Relaxed point defects in AlN (P63mc)

Each is one defect in a periodic cell, named by the atoms that it adds and removes. Nearby atoms may have rearranged, and its site needn't be the most stable one. Unless it was free, the lattice is the bulk crystal's, which may come from another functional.

One interstitial N atom (Al48N49, charge -1), relaxed in r2SCAN:
97
Lattice="0 0 10.0343 9.292 5.3647 0 0 10.7294 0" pbc="T T T"
Al 0 5.36 0.003
Al 3.112 5.363 0.001
Al 1.538 8.035 0.004
Al 4.641 8.046 0.008
Al 6.18 10.728 0.002
Al 4.652 13.411 0.008
Al 7.755 13.401 0.005
N 0 10.148 1.503
N 4.628 2.678 1.906
N 1.566 2.759 1.887
N 0 5.364 1.904
N 3.136 5.365 1.893
N 6.215 5.368 1.894
N 1.593 7.969 1.908
N 4.663 8.042 1.906
N 7.724 8.125 1.886
N 3.076 10.733 1.895
N 6.154 10.731 1.894
N 7.699 13.333 1.91
Al 3.061 1.79 2.523
Al 1.581 4.526 2.515
Al 4.666 4.466 2.515
Al 3.131 7.134 2.521
Al -0.001 7.154 2.513
Al 6.23 7.154 2.523
Al 1.532 9.802 2.512
Al 4.624 9.83 2.515
Al 7.708 9.891 2.515
Al 6.16 12.499 2.522
Al 7.758 15.168 2.513
Al 9.29 7.453 2.649
N 9.287 5.703 2.694
N 3.078 1.789 4.419
N 1.566 4.508 4.409
N 4.642 4.465 4.406
N 3.126 7.136 4.407
N 6.212 7.154 4.418
N 1.607 9.77 4.422
N 4.647 9.83 4.406
N 7.722 9.873 4.408
N 6.163 12.501 4.408
N 9.29 12.516 4.406
N 7.683 15.135 4.423
N 0 1.97 4.536
Al 0 0.039 4.737
Al 4.638 2.68 5.015
Al 6.2 5.347 5.013
Al 3.117 5.372 5.025
Al 1.568 8.022 5.007
Al 4.653 8.044 5.014
Al 3.091 10.712 5.015
Al 6.173 10.736 5.024
Al 9.291 10.739 5.011
Al 7.721 13.387 5.007
Al 1.572 2.738 5.068
Al 7.719 8.102 5.067
N -0.001 0.002 6.842
N 1.569 2.708 6.949
N 4.648 2.685 6.918
N -0.001 5.362 6.914
N 3.109 5.363 6.925
N 6.189 5.362 6.913
N 1.564 8.019 6.896
N 4.644 8.049 6.918
N 7.722 8.073 6.949
N 3.101 10.727 6.915
N 6.182 10.729 6.925
N 7.727 13.384 6.895
Al 0 8.924 7.438
Al 1.539 0.896 7.482
Al 0 3.58 7.54
Al 1.552 6.251 7.538
Al 4.655 6.263 7.539
Al 7.752 6.261 7.482
Al 3.087 8.936 7.53
Al 4.637 11.628 7.54
Al 7.74 11.616 7.538
Al 6.206 14.301 7.53
Al 3.115 3.583 7.555
Al 6.177 8.948 7.555
N 0.001 8.855 9.301
N 1.549 0.907 9.379
N 0.001 3.579 9.422
N 3.11 3.577 9.434
N 1.557 6.238 9.425
N 4.658 6.261 9.425
N 7.742 6.273 9.379
N 3.09 8.938 9.425
N 6.183 8.943 9.433
N 4.635 11.625 9.426
N 7.736 11.602 9.425
N 6.204 14.303 9.425
Al -0.001 10.669 9.818
Al 1.546 2.686 10.023
Al 6.217 5.365 10.03
Al 7.745 8.051 10.023
Al 3.074 10.73 10.03

One interstitial N atom (Al48N49, charge -2, atomic moments summing to 0.8 μB), loosely relaxed in r2SCAN:
97
Lattice="0 0 10.0343 9.292 5.3647 0 0 10.7294 0" pbc="T T T"
Al 1.548 2.67 0.013
Al 3.099 5.348 0
Al 7.748 8.037 0.008
Al 9.288 10.713 -0.001
Al 4.641 13.403 0.011
N 3.156 10.682 1.813
N 9.23 16.045 1.807
N 1.548 2.695 1.884
N 3.098 5.354 1.895
N 6.181 5.363 1.89
N 1.547 8.047 1.878
N 4.645 8.029 1.891
N 7.76 8.025 1.898
N 6.206 10.728 1.89
N 9.289 10.72 1.894
N 4.626 13.389 1.901
N 7.742 13.393 1.891
Al 4.643 4.448 2.518
Al 1.547 4.45 2.512
Al 0.01 7.147 2.512
Al 3.084 7.148 2.512
Al 6.205 7.155 2.517
Al 4.648 9.829 2.491
Al 7.743 9.812 2.518
Al 6.181 12.519 2.517
Al 7.74 15.193 2.488
Al 0.07 1.701 2.629
Al 1.546 9.895 2.561
Al 3.022 12.432 2.631
N 1.535 11.458 3.752
N 1.549 4.452 4.398
N 4.718 4.531 4.403
N 7.788 4.511 4.378
N 3.108 7.08 4.399
N 6.134 7.203 4.405
N 4.602 9.877 4.381
N 7.67 9.9 4.403
N 9.282 12.446 4.4
N 6.252 12.569 4.405
N 3.31 1.985 4.508
N 9.073 7.357 4.507
N 1.56 9.528 4.481
Al 0.108 0.096 4.913
Al 2.989 10.822 4.916
Al 1.548 2.602 4.966
Al 3.119 5.31 4.999
Al 6.247 5.423 4.994
Al 4.586 8.082 4.991
Al 9.271 10.675 4.999
Al 6.142 10.789 4.995
Al 7.803 13.446 4.99
Al 4.783 2.788 5.065
Al 1.549 7.861 5.057
Al 7.602 8.158 5.065
N 0.017 0.018 6.878
N 1.549 2.678 6.912
N 3.103 5.347 6.91
N 6.212 5.384 6.904
N 1.548 7.989 6.943
N 4.626 8.061 6.901
N 3.08 10.748 6.881
N 6.176 10.749 6.905
N 9.286 10.711 6.909
N 7.761 13.424 6.9
N 4.697 2.72 6.959
N 7.69 8.085 6.958
Al 1.549 0.901 7.523
Al 3.104 3.56 7.524
Al 1.549 6.22 7.549
Al 4.647 6.265 7.513
Al 7.76 6.281 7.504
Al 9.285 8.924 7.523
Al 0.021 8.954 7.495
Al 3.075 8.955 7.497
Al 4.629 11.646 7.508
Al 7.742 11.628 7.513
Al 6.231 3.602 7.551
Al 6.158 8.967 7.552
N 0.001 3.568 9.415
N 3.097 3.567 9.417
N 1.549 6.238 9.43
N 4.644 6.255 9.409
N 7.738 6.263 9.391
N 0.003 8.931 9.384
N 3.094 8.932 9.387
N 6.182 8.946 9.436
N 1.549 11.619 9.407
N 4.651 11.628 9.395
N 7.746 11.621 9.408
N 6.207 14.311 9.435
Al 6.201 5.372 10.03
Al 1.548 8.047 10.022
Al 4.632 8.045 10.029
Al 3.105 10.722 10.003
Al 6.188 10.737 10.031
Al 7.756 13.411 10.029
Al 9.283 16.086 9.999
